Relaxed surfaces of GeMn5 (P-3m1)

Miller indices refer to the conventional cell with roughly a = 4.3 Å, c = 5.2 Å. A slab's termination, or an adsorbate's site, needn't be the most stable one. Unless it was free, the lattice is the bulk crystal's, which may come from another functional.

A (0001) slab (2 Ge and 10 Mn atoms, net moment 2.5 μB), relaxed in RPBE with the first 6 atoms held:
12
Lattice="4.1718 0 0 -2.0859 3.6129 0 0 0 23.3089" pbc="T T F"
Ge 0 0 6.009
Mn 2.086 1.204 7.082
Mn 0 2.409 7.263
Mn 0 0 8.433
Mn 2.086 1.204 9.525
Mn 0 2.409 9.834
Ge 0 0 10.978
Mn 2.086 1.204 12.154
Mn 0 2.409 12.458
Mn 0 0 13.59
Mn 2.086 1.204 14.583
Mn 0 2.409 14.833

A (0001) slab (2 Ge and 10 Mn atoms, net moment 2.4 μB), relaxed in RPBE with the first 6 atoms held:
12
Lattice="4.1718 0 0 -2.0859 3.6129 0 0 0 23.3089" pbc="T T F"
Mn 0 2.409 6.003
Mn 2.086 1.204 6.263
Mn 0 0 7.243
Mn 0 2.409 8.384
Mn 2.086 1.204 8.693
Ge 0 0 9.834
Mn 0 2.409 11.071
Mn 2.086 1.204 11.285
Mn 0 0 12.343
Mn 0 2.409 13.571
Mn 2.086 1.204 13.709
Ge 0 0 14.777

A (0001) slab with H added as an adsorbate (6 Ge, 1 H and 30 Mn atoms, net moment 7.2 μB), relaxed in RPBE with the first 18 atoms held:
37
Lattice="0 7.2258 0 -6.2577 3.6129 0 0 0 23.3089" pbc="T T F"
Ge 0 0 6.009
Ge -2.086 3.613 6.009
Ge -4.172 7.226 6.009
Mn -2.086 1.204 7.082
Mn -4.172 4.817 7.082
Mn 0 4.817 7.082
Mn -4.172 2.409 7.263
Mn 0 2.409 7.263
Mn -2.086 6.022 7.263
Mn 0 0 8.433
Mn -2.086 3.613 8.433
Mn -4.172 7.226 8.433
Mn -2.086 1.204 9.525
Mn -4.172 4.817 9.525
Mn 0 4.817 9.525
Mn -4.172 2.409 9.834
Mn 0 2.409 9.834
Mn -2.086 6.022 9.834
Ge -6.238 3.624 10.973
Ge -2.109 3.621 10.979
Ge -4.176 7.202 10.979
Mn -0.013 4.829 12.092
Mn -2.082 8.413 12.092
Mn -4.182 4.811 12.327
Mn -0.03 2.417 12.424
Mn -4.18 9.604 12.424
Mn -2.051 6.042 12.521
Mn -6.223 3.633 13.564
Mn -2.109 3.585 13.595
Mn -4.207 7.219 13.595
Mn -0.053 4.872 14.512
Mn -2.065 8.357 14.512
Mn -0.007 2.374 14.807
Mn -4.178 4.813 14.82
Mn -4.205 9.645 14.807
Mn -2.095 6.016 14.943
H -3.186 5.386 16.143

A (0001) slab with H added as an adsorbate (6 Ge, 1 H and 30 Mn atoms, net moment 0.8 μB), relaxed in RPBE with the first 18 atoms held:
37
Lattice="0 7.2258 0 -6.2577 3.6129 0 0 0 23.3089" pbc="T T F"
Ge 0 0 6.009
Ge -2.086 3.613 6.009
Ge -4.172 7.226 6.009
Mn -2.086 1.204 7.082
Mn -4.172 4.817 7.082
Mn 0 4.817 7.082
Mn -4.172 2.409 7.263
Mn 0 2.409 7.263
Mn -2.086 6.022 7.263
Mn 0 0 8.433
Mn -2.086 3.613 8.433
Mn -4.172 7.226 8.433
Mn -2.086 1.204 9.525
Mn -4.172 4.817 9.525
Mn 0 4.817 9.525
Mn -4.172 2.409 9.834
Mn 0 2.409 9.834
Mn -2.086 6.022 9.834
Ge -6.251 3.616 10.998
Ge -2.077 3.623 10.978
Ge -4.18 7.219 10.972
Mn -2.071 1.23 12.005
Mn -4.156 4.793 12.08
Mn -0.017 4.834 12.081
Mn -2.073 6.05 12.547
Mn -4.153 2.411 12.554
Mn -0.004 2.392 12.611
Mn -2.062 3.625 13.583
Mn -6.234 3.604 13.66
Mn -4.119 7.216 13.708
Mn -2.058 8.367 14.371
Mn -4.154 4.895 14.509
Mn -6.098 8.376 14.491
Mn -4.002 2.508 15.034
Mn -1.925 5.87 15.012
Mn -0.122 2.408 15.133
H -0.778 7.557 15.267

A (0001) slab with H added as an adsorbate (6 Ge, 1 H and 30 Mn atoms, net moment 0.1 μB), relaxed in RPBE with the first 18 atoms held:
37
Lattice="0 7.2258 0 -6.2577 3.6129 0 0 0 23.3089" pbc="T T F"
Ge 0 0 6.009
Ge -2.086 3.613 6.009
Ge -4.172 7.226 6.009
Mn -2.086 1.204 7.082
Mn -4.172 4.817 7.082
Mn 0 4.817 7.082
Mn -4.172 2.409 7.263
Mn 0 2.409 7.263
Mn -2.086 6.022 7.263
Mn 0 0 8.433
Mn -2.086 3.613 8.433
Mn -4.172 7.226 8.433
Mn -2.086 1.204 9.525
Mn -4.172 4.817 9.525
Mn 0 4.817 9.525
Mn -4.172 2.409 9.834
Mn 0 2.409 9.834
Mn -2.086 6.022 9.834
Ge 0 0 10.969
Ge -2.086 3.613 10.983
Ge -4.172 7.226 10.983
Mn -2.118 1.223 12.06
Mn -4.139 4.836 12.06
Mn 0 4.78 12.06
Mn -4.175 2.41 12.553
Mn 0 2.405 12.553
Mn -2.083 6.023 12.553
Mn 0 0 13.645
Mn -2.086 3.613 13.606
Mn -4.172 7.226 13.606
Mn -1.967 1.136 14.461
Mn -4.29 4.749 14.461
Mn 0 4.954 14.461
Mn -3.992 2.305 15.042
Mn 0 2.616 15.042
Mn -2.265 5.918 15.042
H 0 0 15.323

A (0001) slab (6 Ge and 30 Mn atoms, net moment 3 μB), relaxed in RPBE with the first 18 atoms held:
36
Lattice="0 7.2258 0 -6.2577 3.6129 0 0 0 23.3089" pbc="T T F"
Ge 0 0 6.009
Ge -2.086 3.613 6.009
Ge -4.172 7.226 6.009
Mn -2.086 1.204 7.082
Mn -4.172 4.817 7.082
Mn 0 4.817 7.082
Mn -4.172 2.409 7.263
Mn 0 2.409 7.263
Mn -2.086 6.022 7.263
Mn 0 0 8.433
Mn -2.086 3.613 8.433
Mn -4.172 7.226 8.433
Mn -2.086 1.204 9.525
Mn -4.172 4.817 9.525
Mn 0 4.817 9.525
Mn -4.172 2.409 9.834
Mn 0 2.409 9.834
Mn -2.086 6.022 9.834
Ge -6.254 10.832 10.933
Ge -2.084 3.62 10.992
Ge -4.179 7.23 10.983
Mn -2.002 1.21 12.003
Mn -4.218 4.756 12.031
Mn -0.04 4.891 12.067
Mn -4.104 2.37 12.645
Mn -2.166 6.015 12.607
Mn -6.242 6.097 12.695
Mn -0.001 7.222 13.514
Mn -2.08 3.634 13.626
Mn -4.149 7.235 13.734
Mn -4.252 4.851 14.422
Mn -2.04 8.376 14.375
Mn -6.148 8.471 14.471
Mn -4.034 2.535 15.133
Mn -1.999 5.882 15.07
Mn -0.156 2.452 15.188

A (0001) slab with CH3 added as an adsorbate (1 C, 6 Ge, 3 H and 30 Mn atoms, net moment 6.6 μB), relaxed in RPBE with the first 18 atoms held:
40
Lattice="0 7.2258 0 -6.2577 3.6129 0 0 0 23.3089" pbc="T T F"
Ge 0 0 6.009
Ge -2.086 3.613 6.009
Ge -4.172 7.226 6.009
Mn -2.086 1.204 7.082
Mn -4.172 4.817 7.082
Mn 0 4.817 7.082
Mn -4.172 2.409 7.263
Mn 0 2.409 7.263
Mn -2.086 6.022 7.263
Mn 0 0 8.433
Mn -2.086 3.613 8.433
Mn -4.172 7.226 8.433
Mn -2.086 1.204 9.525
Mn -4.172 4.817 9.525
Mn 0 4.817 9.525
Mn -4.172 2.409 9.834
Mn 0 2.409 9.834
Mn -2.086 6.022 9.834
Ge -6.221 3.624 10.982
Ge -2.115 3.63 10.978
Ge -4.164 7.188 10.983
Mn -2.064 1.213 12.051
Mn -6.256 8.406 12.055
Mn -4.152 4.806 12.395
Mn -2.032 6.036 12.403
Mn -4.157 9.58 12.403
Mn -0.045 2.434 12.572
Mn -2.136 3.641 13.567
Mn -4.11 7.205 13.598
Mn -6.209 10.793 13.596
Mn -1.987 1.271 14.455
Mn -0.011 4.697 14.461
Mn -4.121 2.391 14.775
Mn -2.048 5.985 14.774
Mn -4.156 4.807 14.921
Mn -6.234 6.005 15.094
C -5.206 5.412 16.83
H -4.238 4.876 17.014
H -5.966 4.803 17.344
H -5.087 6.378 17.347

A (0001) slab with CH3 added as an adsorbate (1 C, 6 Ge, 3 H and 30 Mn atoms, net moment 8.3 μB), relaxed in RPBE with the first 18 atoms held:
40
Lattice="0 7.2258 0 -6.2577 3.6129 0 0 0 23.3089" pbc="T T F"
Mn -4.172 2.409 6.003
Mn 0 2.409 6.003
Mn -2.086 6.022 6.003
Mn -2.086 1.204 6.263
Mn -4.172 4.817 6.263
Mn 0 4.817 6.263
Mn 0 0 7.243
Mn -2.086 3.613 7.243
Mn -4.172 7.226 7.243
Mn -4.172 2.409 8.384
Mn 0 2.409 8.384
Mn -2.086 6.022 8.384
Mn -2.086 1.204 8.693
Mn -4.172 4.817 8.693
Mn 0 4.817 8.693
Ge 0 0 9.834
Ge -2.086 3.613 9.834
Ge -4.172 7.226 9.834
Mn -4.172 2.426 11.071
Mn -0.015 2.4 11.071
Mn -2.071 6.013 11.071
Mn -4.172 4.838 11.266
Mn -6.24 8.42 11.266
Mn -2.104 8.42 11.266
Mn 0 0 12.335
Mn -2.086 3.613 12.335
Mn -4.172 7.226 12.38
Mn -4.172 2.41 13.583
Mn -0.001 2.408 13.583
Mn -2.085 6.021 13.583
Mn -2.066 1.216 13.668
Mn -4.172 4.794 13.668
Mn -0.02 4.829 13.668
Ge 0 0 14.77
Ge -2.086 3.613 14.77
Ge -4.172 7.226 14.824
C -4.172 7.226 16.822
H -3.33 6.618 17.17
H -5.12 6.801 17.17
H -4.066 8.259 17.17

A (0001) slab (6 Ge and 30 Mn atoms, net moment 7.2 μB), relaxed in RPBE with the first 18 atoms held:
36
Lattice="0 7.2258 0 -6.2577 3.6129 0 0 0 23.3089" pbc="T T F"
Mn -4.172 2.409 6.003
Mn 0 2.409 6.003
Mn -2.086 6.022 6.003
Mn -2.086 1.204 6.263
Mn -4.172 4.817 6.263
Mn 0 4.817 6.263
Mn 0 0 7.243
Mn -2.086 3.613 7.243
Mn -4.172 7.226 7.243
Mn -4.172 2.409 8.384
Mn 0 2.409 8.384
Mn -2.086 6.022 8.384
Mn -2.086 1.204 8.693
Mn -4.172 4.817 8.693
Mn 0 4.817 8.693
Ge 0 0 9.834
Ge -2.086 3.613 9.834
Ge -4.172 7.226 9.834
Mn -4.172 2.41 11.08
Mn -0.001 2.408 11.08
Mn -2.085 6.021 11.08
Mn -4.172 4.818 11.27
Mn -6.257 8.43 11.27
Mn -2.087 8.43 11.27
Mn 0 0 12.343
Mn -2.086 3.613 12.343
Mn -4.172 7.226 12.342
Mn -4.172 2.408 13.575
Mn 0 2.409 13.575
Mn -2.087 6.022 13.575
Mn -2.084 1.205 13.694
Mn -4.172 4.815 13.694
Mn -0.001 4.818 13.694
Ge 0 0 14.779
Ge -2.086 3.613 14.779
Ge -4.172 7.226 14.775
